Tetragonal ZrTlAlAs2 from first principles

ZrTlAlAs2 was modelled from TiTlAlAs2 (P-4m2; itself a randomly generated crystal) by replacing Ti by Zr.

Method
Quantum ESPRESSO relaxed the cell in PBEsol, with GBRV 1.5 ultrasoft PBEsol pseudopotentials, cutoffs of 45 Ry for the orbitals and 360 Ry for the density, and Gaussian smearing of 0.1 eV. A copy was also relaxed with the machine-learned potential PET-OMat-S and PBE (GPAW).

Computing times, on virtual CPUs of a shared server
Method | k-points | One run
PBEsol (Quantum ESPRESSO) | 9×9×5 | 1.9 min on 2 CPUs
PBE (GPAW) | 9×9×5 | not given
PET-OMat-S | n/a | under 1 s on 1 CPU
One run is the wall time to compute the 5-atom cell from scratch, at fixed geometry with those k-points, plus any analysis of its bands, orbitals and charges, which differs between methods.

A machine-learned potential finds that this structure, once disturbed, distorts and gains at least 72 meV per atom. The density of states is a broadened average over interpolated bands, and can be 20% or more from the value at the Fermi level itself.

Structure
The crystal is tetragonal (P-4m2). Its primitive cell in POSCAR format:
ZrTlAlAs2
1.0
4.0874 0 0
0 4.0874 0
0 0 7.8538
Al Zr As Tl
1 1 2 1
Direct
0 0 0
0.5 0.5 0
0.5 0 0.2178
0 0.5 0.7822
0 0 0.5

Properties
Property | Method and value
Formation energy (eV/atom) | PBEsol gives −0.210, PET-OMat-S gives −0.246, PBE gives −0.250
Volume per atom (Å³) | PBEsol gives 26.24, PET-OMat-S gives 27.93, PBE gives 28.03
Density of states at E_F (states/eV per atom) | PBEsol gives 0.74, PBE gives 0.77

It has no band gap in PBEsol.

Stability
At 0 K, PET-OMat-S finds almost no stiffness against one strain.